Relaxed structures from a DFT study of S at the Σ5 (001) twist grain boundary in fcc Rh

They can include metastable forms and reference structures, such as a clean host or a free molecule. Learned potentials proposed many of the starting structures, and made any amorphous part.

A periodic cell (Rh149S), relaxed in r2SCAN with the first 20 atoms held:
150
Lattice="6.0093 6.0093 0 -6.0093 6.0093 0 -1.7949 2.9904 29.013" pbc="T T T"
Rh 1.199 3.612 0.053
Rh 1.199 9.621 0.053
Rh -1.803 6.61 1.849
Rh 4.206 6.611 1.849
Rh 0.623 1.818 2.097
Rh -0.586 4.186 2.097
Rh -4.228 5.393 2.096
Rh 1.781 5.392 2.096
Rh 0.623 7.827 2.097
Rh -3.02 9.035 2.098
Rh 2.989 9.035 2.098
Rh -0.586 10.195 2.097
Rh -1.814 4.178 28.816
Rh -4.18 5.386 28.814
Rh -3.021 7.82 28.818
Rh 2.988 7.82 28.818
Rh -5.389 9.029 28.817
Rh 0.62 9.029 28.817
Rh -1.814 10.187 28.816
Rh -4.18 11.394 28.814
Rh -1.204 2.399 3.914
Rh -2.4 4.829 3.916
Rh 3.612 4.83 3.917
Rh -0.012 6.021 3.917
Rh -3.593 7.215 3.914
Rh 2.416 7.214 3.915
Rh -1.204 8.41 3.915
Rh -0.01 12.029 3.917
Rh 1.205 3.615 3.955
Rh 1.204 9.623 3.955
Rh 0.603 1.812 5.828
Rh -0.606 4.227 5.827
Rh -4.2 5.431 5.831
Rh 1.809 5.433 5.832
Rh -1.801 6.628 5.829
Rh 4.212 6.626 5.829
Rh 0.601 7.821 5.829
Rh -2.995 9.031 5.829
Rh 3.015 9.028 5.827
Rh -0.605 10.234 5.83
Rh -1.191 2.429 7.726
Rh 1.199 3.632 7.732
Rh -2.405 4.827 7.726
Rh 0.004 6.034 7.73
Rh -3.597 7.243 7.729
Rh 2.416 7.243 7.729
Rh -1.198 8.438 7.733
Rh 1.203 9.633 7.733
Rh -2.407 10.843 7.731
Rh 0.009 12.044 7.73
Rh -0.594 4.247 9.639
Rh -4.201 5.444 9.628
Rh 1.8 5.443 9.636
Rh -1.801 6.627 9.628
Rh 4.213 6.644 9.628
Rh -5.403 7.85 9.637
Rh 0.619 7.838 9.63
Rh -3.013 9.05 9.627
Rh 3.012 9.054 9.634
Rh -0.584 10.258 9.618
Rh -1.183 2.48 11.544
Rh -3.616 7.234 11.528
Rh 2.415 7.243 11.532
Rh -1.197 8.455 11.479
Rh 1.215 9.666 11.533
Rh -2.396 10.861 11.511
Rh 0.02 12.058 11.538
Rh 1.197 3.66 11.563
Rh -2.397 4.844 11.554
Rh 0.002 6.042 11.552
Rh -1.798 6.697 13.342
Rh 4.25 6.674 13.35
Rh -2.964 9.016 13.32
Rh -5.403 7.878 13.381
Rh 0.573 7.901 13.354
Rh 3.009 9.027 13.355
Rh -0.625 10.244 13.353
Rh 1.895 5.476 13.505
Rh -4.208 5.431 13.59
Rh -0.706 4.272 13.653
S 0.623 4.956 15.31
Rh -1.203 8.358 15.411
Rh -1.207 2.313 15.46
Rh -2.396 5.901 15.612
Rh -2.385 11.947 15.646
Rh -4.792 7.126 15.655
Rh 1.207 7.154 15.656
Rh -3.629 9.564 15.653
Rh 2.386 9.568 15.666
Rh 0.023 10.773 15.667
Rh -1.798 4.145 17.468
Rh 1.78 5.347 17.53
Rh -4.196 5.355 17.508
Rh -0.635 6.564 17.489
Rh -2.991 7.759 17.456
Rh 3.025 7.766 17.485
Rh -5.455 8.947 17.475
Rh 0.591 8.949 17.476
Rh -1.794 10.143 17.479
Rh -0.607 12.576 17.481
Rh -1.202 2.355 19.39
Rh -0.023 4.755 19.377
Rh -2.4 5.964 19.385
Rh -4.804 7.163 19.388
Rh 1.196 7.165 19.384
Rh -1.207 8.366 19.386
Rh -3.611 9.557 19.378
Rh 2.401 9.557 19.386
Rh -0.009 10.768 19.391
Rh -2.399 11.973 19.378
Rh -1.812 4.167 21.284
Rh -4.213 5.379 21.279
Rh 1.803 5.365 21.282
Rh -0.597 6.571 21.288
Rh -3.007 7.767 21.288
Rh 3.002 7.763 21.285
Rh -5.413 8.978 21.282
Rh 0.61 8.98 21.279
Rh -1.804 10.163 21.276
Rh -0.606 12.578 21.286
Rh 0.006 4.774 23.185
Rh -2.403 5.971 23.186
Rh -4.81 7.187 23.188
Rh 1.202 7.184 23.185
Rh -7.22 8.38 23.181
Rh -1.206 8.379 23.183
Rh -3.604 9.581 23.182
Rh 2.402 9.584 23.184
Rh 0.003 10.784 23.185
Rh -2.404 11.979 23.187
Rh -1.793 4.185 25.082
Rh -4.209 5.392 25.083
Rh -0.599 6.586 25.081
Rh -3.002 7.78 25.086
Rh 3.007 7.781 25.087
Rh -5.417 8.987 25.084
Rh 0.595 8.987 25.085
Rh -1.792 10.192 25.085
Rh -4.207 11.399 25.083
Rh -0.602 12.595 25.082
Rh -0.001 4.804 26.997
Rh -2.388 5.998 26.997
Rh -4.817 7.192 26.996
Rh 1.19 7.191 26.999
Rh -7.204 8.384 26.999
Rh -1.196 8.383 26.999
Rh -3.602 9.599 26.96
Rh 2.407 9.599 26.959
Rh -0.001 10.814 26.999
Rh -2.389 12.007 26.996

A periodic cell (Rh149S), relaxed in r2SCAN with the first 20 atoms held:
150
Lattice="6.0093 6.0093 0 -6.0093 6.0093 0 -1.7949 2.9904 29.013" pbc="T T T"
Rh 1.199 3.612 0.053
Rh 1.199 9.621 0.053
Rh -1.803 6.61 1.849
Rh 4.206 6.611 1.849
Rh 0.623 1.818 2.097
Rh -0.586 4.186 2.097
Rh -4.228 5.393 2.096
Rh 1.781 5.392 2.096
Rh 0.623 7.827 2.097
Rh -3.02 9.035 2.098
Rh 2.989 9.035 2.098
Rh -0.586 10.195 2.097
Rh -1.814 4.178 28.816
Rh -4.18 5.386 28.814
Rh -3.021 7.82 28.818
Rh 2.988 7.82 28.818
Rh -5.389 9.029 28.817
Rh 0.62 9.029 28.817
Rh -1.814 10.187 28.816
Rh -4.18 11.394 28.814
Rh -1.217 2.391 3.915
Rh -2.409 4.82 3.916
Rh 3.603 4.818 3.917
Rh -0.022 6.01 3.917
Rh -3.603 7.205 3.917
Rh 2.405 7.203 3.918
Rh -1.214 8.398 3.914
Rh -0.021 12.022 3.917
Rh 1.195 3.604 3.951
Rh 1.194 9.613 3.952
Rh 0.582 1.793 5.829
Rh -0.628 4.204 5.827
Rh -4.223 5.415 5.831
Rh 1.787 5.411 5.834
Rh -1.819 6.604 5.83
Rh 4.19 6.607 5.829
Rh 0.584 7.8 5.825
Rh -3.011 9.008 5.828
Rh 2.994 9.011 5.829
Rh -0.625 10.215 5.827
Rh -1.224 2.4 7.728
Rh 1.168 3.6 7.729
Rh -2.447 4.803 7.736
Rh -0.026 5.995 7.731
Rh -3.623 7.224 7.733
Rh 2.383 7.21 7.731
Rh -1.209 8.404 7.732
Rh 1.173 9.61 7.728
Rh -2.435 10.805 7.727
Rh -0.024 12.013 7.728
Rh -0.633 4.208 9.637
Rh -4.236 5.4 9.63
Rh 1.77 5.405 9.626
Rh -1.837 6.6 9.619
Rh 4.168 6.585 9.633
Rh -5.437 7.802 9.633
Rh 0.569 7.813 9.629
Rh -3.047 9.008 9.628
Rh 2.964 9.006 9.637
Rh -0.633 10.218 9.63
Rh -1.249 2.378 11.483
Rh 1.172 3.622 11.531
Rh -2.457 4.816 11.533
Rh -0.028 6.002 11.532
Rh -3.655 7.198 11.539
Rh 2.355 7.159 11.538
Rh -1.24 8.419 11.504
Rh -2.447 10.819 11.545
Rh -0.032 11.984 11.524
Rh 1.165 9.625 11.557
Rh -1.833 6.63 13.348
Rh -3.033 8.995 13.349
Rh -0.653 4.222 13.367
Rh -5.452 7.814 13.358
Rh 0.533 7.826 13.357
Rh 2.969 8.991 13.361
Rh -0.688 10.218 13.397
Rh -4.244 5.403 13.601
Rh 1.727 5.4 13.553
S 4.367 7.229 13.705
Rh -1.168 8.406 15.421
Rh -2.33 11.91 15.363
Rh -1.124 2.491 15.51
Rh 1.279 7.209 15.63
Rh 0.073 4.845 15.666
Rh -2.364 5.979 15.661
Rh -4.708 7.178 15.657
Rh -3.584 9.613 15.658
Rh 2.417 9.65 15.694
Rh 0.097 10.817 15.67
Rh -1.75 4.205 17.502
Rh -4.153 5.408 17.533
Rh 1.89 5.424 17.469
Rh -0.552 6.625 17.474
Rh -2.942 7.82 17.482
Rh 3.069 7.802 17.453
Rh -5.363 9.018 17.482
Rh 0.636 8.996 17.485
Rh -1.755 10.212 17.456
Rh -0.559 12.615 17.46
Rh -1.156 2.395 19.38
Rh 0.043 4.809 19.382
Rh -2.35 6.022 19.396
Rh -4.77 7.222 19.386
Rh 1.25 7.21 19.38
Rh -1.155 8.412 19.389
Rh -3.555 9.616 19.381
Rh 2.45 9.6 19.386
Rh 0.027 10.813 19.381
Rh -2.352 12.021 19.376
Rh -1.766 4.205 21.28
Rh -4.17 5.401 21.279
Rh 1.84 5.407 21.285
Rh -0.558 6.614 21.287
Rh -2.975 7.806 21.282
Rh 3.043 7.803 21.283
Rh -5.372 9.02 21.282
Rh 0.637 9.016 21.284
Rh -1.772 10.216 21.285
Rh -0.56 12.618 21.287
Rh 0.034 4.806 23.186
Rh -2.376 6.001 23.184
Rh -4.781 7.212 23.185
Rh 1.23 7.215 23.187
Rh -7.187 8.41 23.181
Rh -1.181 8.411 23.183
Rh -3.579 9.611 23.184
Rh 2.434 9.61 23.182
Rh 0.035 10.813 23.185
Rh -2.374 12.01 23.187
Rh -1.773 4.204 25.084
Rh -4.187 5.412 25.084
Rh -0.582 6.607 25.081
Rh -2.983 7.8 25.082
Rh 3.029 7.801 25.082
Rh -5.396 9.007 25.086
Rh 0.614 9.007 25.085
Rh -1.774 10.212 25.084
Rh -4.188 11.422 25.084
Rh -0.58 12.615 25.081
Rh 0.009 4.815 26.998
Rh -2.378 6.008 26.998
Rh -4.807 7.201 26.997
Rh 1.202 7.202 26.997
Rh -7.196 8.394 27
Rh -1.186 8.394 26.999
Rh -3.593 9.609 26.959
Rh 2.416 9.609 26.959
Rh 0.009 10.824 26.999
Rh -2.378 12.017 26.998

A periodic cell (Rh149S), relaxed in r2SCAN with the first 20 atoms held:
150
Lattice="6.0093 6.0093 0 -6.0093 6.0093 0 -1.7949 2.9904 29.013" pbc="T T T"
Rh 1.199 3.612 0.053
Rh 1.199 9.621 0.053
Rh -1.803 6.61 1.849
Rh 4.206 6.611 1.849
Rh 0.623 1.818 2.097
Rh -0.586 4.186 2.097
Rh -4.228 5.393 2.096
Rh 1.781 5.392 2.096
Rh 0.623 7.827 2.097
Rh -3.02 9.035 2.098
Rh 2.989 9.035 2.098
Rh -0.586 10.195 2.097
Rh -1.814 4.178 28.816
Rh -4.18 5.386 28.814
Rh -3.021 7.82 28.818
Rh 2.988 7.82 28.818
Rh -5.389 9.029 28.817
Rh 0.62 9.029 28.817
Rh -1.814 10.187 28.816
Rh -4.18 11.394 28.814
Rh -1.214 2.392 3.915
Rh -2.408 4.821 3.917
Rh 3.6 4.824 3.916
Rh -0.022 6.014 3.914
Rh -3.602 7.207 3.916
Rh 2.405 7.209 3.917
Rh -1.214 8.404 3.914
Rh -0.022 12.024 3.915
Rh 1.194 3.607 3.955
Rh 1.196 9.618 3.955
Rh 0.582 1.797 5.829
Rh -0.624 4.21 5.828
Rh -4.219 5.42 5.832
Rh 1.787 5.42 5.833
Rh -1.818 6.612 5.828
Rh 4.188 6.612 5.831
Rh 0.583 7.809 5.828
Rh -3.015 9.015 5.827
Rh 2.997 9.015 5.83
Rh -0.625 10.222 5.826
Rh -1.22 2.402 7.732
Rh 1.172 3.611 7.732
Rh -2.427 4.81 7.73
Rh -0.025 6.016 7.729
Rh -3.624 7.223 7.728
Rh 2.38 7.223 7.732
Rh -1.221 8.418 7.725
Rh 1.171 9.626 7.733
Rh -2.436 10.815 7.728
Rh -0.025 12.021 7.728
Rh -0.627 4.226 9.63
Rh -4.24 5.416 9.627
Rh 1.77 5.409 9.635
Rh -1.84 6.619 9.628
Rh 4.171 6.604 9.623
Rh -5.424 7.816 9.633
Rh 0.568 7.82 9.633
Rh -3.044 9.024 9.639
Rh 2.963 9.033 9.618
Rh -0.639 10.222 9.638
Rh -1.245 2.41 11.479
Rh -2.451 4.823 11.531
Rh -0.032 6.024 11.534
Rh 2.362 7.217 11.51
Rh -1.28 8.434 11.545
Rh 1.165 9.637 11.54
Rh -0.023 12.011 11.526
Rh 1.173 3.608 11.555
Rh -3.641 7.213 11.553
Rh -2.455 10.815 11.56
Rh 4.204 6.653 13.321
Rh -5.493 7.819 13.344
Rh -0.687 4.18 13.352
Rh -1.814 6.615 13.357
Rh 0.54 7.86 13.351
Rh 2.979 8.992 13.352
Rh -0.666 10.224 13.378
Rh 1.737 5.502 13.505
Rh -4.229 5.407 13.59
Rh -3.063 8.91 13.648
S -3.76 10.23 15.306
Rh -1.154 2.388 15.41
Rh -1.116 8.393 15.461
Rh -4.709 7.203 15.614
Rh 1.265 7.215 15.646
Rh 0.053 4.797 15.658
Rh -2.365 5.977 15.662
Rh 2.442 9.622 15.668
Rh 0.08 10.82 15.657
Rh -2.355 11.984 15.65
Rh -1.743 4.183 17.474
Rh -4.159 5.403 17.509
Rh 1.86 5.373 17.53
Rh -0.561 6.616 17.483
Rh -2.948 7.804 17.466
Rh 3.071 7.809 17.48
Rh -5.366 8.966 17.488
Rh 0.641 8.994 17.482
Rh -1.741 10.155 17.477
Rh -0.552 12.619 17.458
Rh -1.16 2.383 19.386
Rh 0.039 4.788 19.382
Rh -2.35 5.993 19.387
Rh -4.765 7.201 19.386
Rh 1.243 7.201 19.379
Rh -1.157 8.397 19.39
Rh -3.557 9.579 19.377
Rh 2.448 9.594 19.391
Rh 0.041 10.807 19.386
Rh -2.351 12 19.378
Rh -1.774 4.203 21.279
Rh -4.181 5.391 21.279
Rh 1.843 5.395 21.283
Rh -0.557 6.594 21.291
Rh -2.969 7.789 21.285
Rh 3.052 7.796 21.275
Rh -5.374 9.004 21.283
Rh 0.639 8.996 21.282
Rh -1.77 10.199 21.281
Rh -0.561 12.605 21.292
Rh 0.035 4.795 23.184
Rh -2.376 5.99 23.186
Rh -4.78 7.205 23.187
Rh 1.232 7.204 23.186
Rh -7.187 8.403 23.182
Rh -1.178 8.398 23.181
Rh -3.577 9.602 23.182
Rh 2.432 9.599 23.182
Rh 0.032 10.803 23.188
Rh -2.374 12.002 23.185
Rh -1.774 4.197 25.085
Rh -4.187 5.404 25.084
Rh -0.581 6.599 25.086
Rh -2.983 7.793 25.081
Rh 3.028 7.795 25.083
Rh -5.396 9.003 25.083
Rh 0.614 9 25.083
Rh -1.774 10.205 25.083
Rh -4.186 11.416 25.084
Rh -0.581 12.608 25.085
Rh 0.009 4.811 26.999
Rh -2.378 6.005 26.996
Rh -4.807 7.199 26.997
Rh 1.202 7.198 26.997
Rh -7.195 8.39 26.999
Rh -1.187 8.391 26.999
Rh -3.593 9.606 26.959
Rh 2.416 9.606 26.961
Rh 0.009 10.821 26.997
Rh -2.378 12.014 26.999

A periodic cell (Rh149S), relaxed in r2SCAN with the first 20 atoms held:
150
Lattice="6.0093 6.0093 0 -6.0093 6.0093 0 -1.7949 2.9904 29.013" pbc="T T T"
Rh 1.199 3.612 0.053
Rh 1.199 9.621 0.053
Rh -1.803 6.61 1.849
Rh 4.206 6.611 1.849
Rh 0.623 1.818 2.097
Rh -0.586 4.186 2.097
Rh -4.228 5.393 2.096
Rh 1.781 5.392 2.096
Rh 0.623 7.827 2.097
Rh -3.02 9.035 2.098
Rh 2.989 9.035 2.098
Rh -0.586 10.195 2.097
Rh -1.814 4.178 28.816
Rh -4.18 5.386 28.814
Rh -3.021 7.82 28.818
Rh 2.988 7.82 28.818
Rh -5.389 9.029 28.817
Rh 0.62 9.029 28.817
Rh -1.814 10.187 28.816
Rh -4.18 11.394 28.814
Rh -1.197 2.39 3.915
Rh -2.391 4.82 3.915
Rh 3.617 4.82 3.915
Rh -0.002 6.01 3.917
Rh -3.587 7.204 3.916
Rh 2.424 7.206 3.917
Rh -1.198 8.397 3.914
Rh -0.004 12.021 3.918
Rh 1.212 3.604 3.955
Rh 1.21 9.615 3.954
Rh 0.616 1.792 5.831
Rh -0.589 4.206 5.83
Rh -4.188 5.412 5.832
Rh 1.824 5.412 5.833
Rh -1.785 6.606 5.827
Rh 4.223 6.608 5.829
Rh 0.618 7.802 5.827
Rh -2.981 9.007 5.827
Rh 3.03 9.01 5.828
Rh -0.593 10.216 5.827
Rh -1.17 2.405 7.732
Rh 1.228 3.601 7.735
Rh -2.384 4.799 7.728
Rh 0.026 6.006 7.729
Rh -3.572 7.207 7.731
Rh 2.434 7.212 7.729
Rh -1.17 8.408 7.725
Rh 1.221 9.61 7.73
Rh -2.385 10.805 7.728
Rh 0.018 12.011 7.73
Rh -0.566 4.214 9.627
Rh -4.173 5.403 9.627
Rh 1.837 5.411 9.636
Rh -1.765 6.605 9.633
Rh 4.232 6.593 9.625
Rh -5.366 7.794 9.618
Rh 0.641 7.803 9.639
Rh -2.97 9.008 9.633
Rh 3.021 9.012 9.633
Rh -0.563 10.208 9.633
Rh -1.16 2.397 11.479
Rh 1.245 3.598 11.511
Rh -2.377 4.819 11.527
Rh -3.567 7.189 11.538
Rh -1.125 8.392 11.546
Rh -2.368 10.806 11.533
Rh 0.051 12.007 11.531
Rh 0.055 6.014 11.56
Rh 2.434 7.208 11.552
Rh 1.239 9.612 11.557
Rh -0.598 4.166 13.32
Rh -2.94 8.968 13.35
Rh 3.093 9.008 13.343
Rh -1.737 6.605 13.379
Rh 4.292 6.638 13.351
Rh -5.381 7.836 13.354
Rh -0.589 10.213 13.356
Rh 1.871 5.314 13.504
Rh -4.181 5.408 13.592
Rh 0.665 7.916 13.653
S 1.36 6.587 15.308
Rh -1.243 2.403 15.41
Rh -1.283 8.417 15.461
Rh -3.664 9.595 15.648
Rh 2.31 9.605 15.617
Rh -0.039 4.827 15.652
Rh -2.476 5.989 15.656
Rh -4.84 7.185 15.666
Rh -0.032 10.83 15.664
Rh -2.451 12.012 15.655
Rh -1.844 4.19 17.458
Rh -4.247 5.396 17.509
Rh 1.754 5.427 17.531
Rh -0.655 6.654 17.477
Rh -3.036 7.816 17.481
Rh 2.97 7.841 17.488
Rh -5.467 9 17.481
Rh 0.551 9.005 17.469
Rh -1.836 10.193 17.483
Rh -0.655 12.626 17.474
Rh -1.234 2.407 19.386
Rh -0.047 4.81 19.379
Rh -2.439 6.004 19.386
Rh -4.844 7.214 19.392
Rh 1.161 7.229 19.379
Rh -1.237 8.412 19.391
Rh -3.639 9.607 19.377
Rh 2.369 9.607 19.384
Rh -0.047 10.818 19.387
Rh -2.436 12.023 19.383
Rh -1.834 4.206 21.287
Rh -4.224 5.411 21.279
Rh 1.771 5.407 21.283
Rh -0.625 6.612 21.286
Rh -3.035 7.813 21.282
Rh 2.977 7.805 21.284
Rh -5.449 9.013 21.275
Rh 0.572 9.02 21.285
Rh -1.839 10.216 21.286
Rh -0.622 12.607 21.284
Rh -0.016 4.802 23.185
Rh -2.422 6.002 23.188
Rh -4.828 7.216 23.185
Rh 1.18 7.214 23.185
Rh -7.239 8.407 23.183
Rh -1.23 8.411 23.181
Rh -3.628 9.612 23.183
Rh 2.383 9.612 23.184
Rh -0.013 10.815 23.186
Rh -2.424 12.01 23.185
Rh -1.807 4.204 25.086
Rh -4.221 5.413 25.084
Rh -0.615 6.608 25.081
Rh -3.016 7.802 25.082
Rh 2.994 7.799 25.082
Rh -5.429 9.006 25.085
Rh 0.582 9.008 25.084
Rh -1.807 10.213 25.088
Rh -4.223 11.42 25.084
Rh -0.614 12.615 25.082
Rh -0.007 4.816 26.999
Rh -2.396 6.008 26.996
Rh -4.825 7.201 26.999
Rh 1.184 7.201 26.999
Rh -7.212 8.394 26.999
Rh -1.202 8.393 26.999
Rh -3.609 9.608 26.959
Rh 2.4 9.608 26.96
Rh -0.008 10.824 26.997
Rh -2.396 12.017 26.997

A periodic cell (Rh149S), relaxed in r2SCAN with the first 20 atoms held:
150
Lattice="6.0093 6.0093 0 -6.0093 6.0093 0 -1.7949 2.9904 29.013" pbc="T T T"
Rh 1.199 3.612 0.053
Rh 1.199 9.621 0.053
Rh -1.803 6.61 1.849
Rh 4.206 6.611 1.849
Rh 0.623 1.818 2.097
Rh -0.586 4.186 2.097
Rh -4.228 5.393 2.096
Rh 1.781 5.392 2.096
Rh 0.623 7.827 2.097
Rh -3.02 9.035 2.098
Rh 2.989 9.035 2.098
Rh -0.586 10.195 2.097
Rh -1.814 4.178 28.816
Rh -4.18 5.386 28.814
Rh -3.021 7.82 28.818
Rh 2.988 7.82 28.818
Rh -5.389 9.029 28.817
Rh 0.62 9.029 28.817
Rh -1.814 10.187 28.816
Rh -4.18 11.394 28.814
Rh -1.196 2.395 3.915
Rh -2.392 4.825 3.917
Rh 3.618 4.827 3.917
Rh -0.005 6.018 3.917
Rh -3.588 7.21 3.915
Rh 2.423 7.211 3.914
Rh -1.2 8.405 3.914
Rh -0.004 12.025 3.917
Rh 1.21 3.612 3.956
Rh 1.21 9.618 3.954
Rh 0.616 1.802 5.831
Rh -0.592 4.219 5.83
Rh -4.188 5.423 5.832
Rh 1.822 5.426 5.834
Rh -1.787 6.619 5.828
Rh 4.224 6.62 5.83
Rh 0.614 7.814 5.83
Rh -2.983 9.023 5.828
Rh 3.029 9.022 5.826
Rh -0.594 10.228 5.828
Rh -1.173 2.418 7.728
Rh 1.22 3.621 7.735
Rh -2.391 4.814 7.73
Rh 0.019 6.024 7.733
Rh -3.574 7.228 7.727
Rh 2.43 7.236 7.728
Rh -1.17 8.427 7.725
Rh 1.219 9.625 7.733
Rh -2.383 10.837 7.734
Rh 0.034 12.03 7.739
Rh -0.587 4.234 9.631
Rh -4.181 5.432 9.64
Rh 1.834 5.433 9.622
Rh -1.777 6.618 9.634
Rh 4.232 6.628 9.627
Rh -5.367 7.824 9.629
Rh 0.638 7.826 9.637
Rh -2.959 9.021 9.609
Rh 3.019 9.038 9.636
Rh -0.569 10.243 9.63
Rh -1.19 2.431 11.496
Rh 1.27 3.636 11.475
Rh 2.437 7.221 11.54
Rh -1.172 8.431 11.502
Rh 1.234 9.652 11.547
Rh -2.366 10.853 11.526
Rh -2.402 4.827 11.558
Rh 0.02 6.012 11.563
Rh -3.574 7.222 11.555
Rh 0.048 12.06 11.558
S -0.09 4.223 13.297
Rh -0.589 10.232 13.349
Rh -1.757 6.669 13.398
Rh 4.277 6.668 13.377
Rh 0.617 7.873 13.371
Rh -5.426 7.985 13.424
Rh -2.921 9.011 13.364
Rh 3.033 9 13.372
Rh -4.177 5.428 13.595
Rh 1.881 5.417 13.618
Rh -1.218 8.388 15.431
Rh -1.271 2.318 15.465
Rh -0.091 4.782 15.494
Rh -3.661 9.568 15.647
Rh -2.488 5.964 15.66
Rh -4.833 7.137 15.672
Rh 1.191 7.172 15.657
Rh 2.345 9.602 15.652
Rh -0.014 10.806 15.667
Rh -2.456 11.953 15.657
Rh -1.827 4.168 17.456
Rh -4.24 5.367 17.529
Rh 1.74 5.36 17.477
Rh -0.64 6.585 17.457
Rh -3.036 7.785 17.482
Rh 2.98 7.779 17.477
Rh -5.469 8.982 17.454
Rh 0.553 8.971 17.48
Rh -1.839 10.165 17.472
Rh -0.641 12.59 17.487
Rh -1.233 2.377 19.383
Rh -0.039 4.775 19.379
Rh -2.421 5.98 19.385
Rh -4.84 7.191 19.389
Rh 1.168 7.181 19.38
Rh -1.233 8.379 19.386
Rh -3.64 9.579 19.379
Rh 2.377 9.573 19.389
Rh -0.045 10.784 19.387
Rh -2.44 11.987 19.377
Rh -1.831 4.18 21.283
Rh -4.233 5.386 21.281
Rh 1.777 5.382 21.286
Rh -0.619 6.582 21.288
Rh -3.028 7.781 21.283
Rh 2.979 7.779 21.28
Rh -5.435 8.993 21.283
Rh 0.576 8.991 21.282
Rh -1.834 10.186 21.28
Rh -0.626 12.593 21.283
Rh -0.013 4.785 23.186
Rh -2.421 5.983 23.186
Rh -4.827 7.196 23.185
Rh 1.185 7.195 23.187
Rh -7.237 8.389 23.18
Rh -1.225 8.391 23.181
Rh -3.623 9.592 23.183
Rh 2.385 9.593 23.182
Rh -0.013 10.795 23.183
Rh -2.421 11.99 23.186
Rh -1.805 4.19 25.083
Rh -4.22 5.399 25.083
Rh -0.613 6.594 25.082
Rh -3.014 7.788 25.083
Rh 2.996 7.787 25.084
Rh -5.428 8.993 25.084
Rh 0.583 8.995 25.084
Rh -1.804 10.199 25.084
Rh -4.219 11.408 25.084
Rh -0.613 12.602 25.081
Rh -0.007 4.809 26.998
Rh -2.395 6.001 26.996
Rh -4.825 7.195 26.998
Rh 1.185 7.195 26.999
Rh -7.211 8.388 27
Rh -1.202 8.387 26.999
Rh -3.608 9.602 26.959
Rh 2.401 9.602 26.959
Rh -0.006 10.818 26.998
Rh -2.395 12.01 26.997
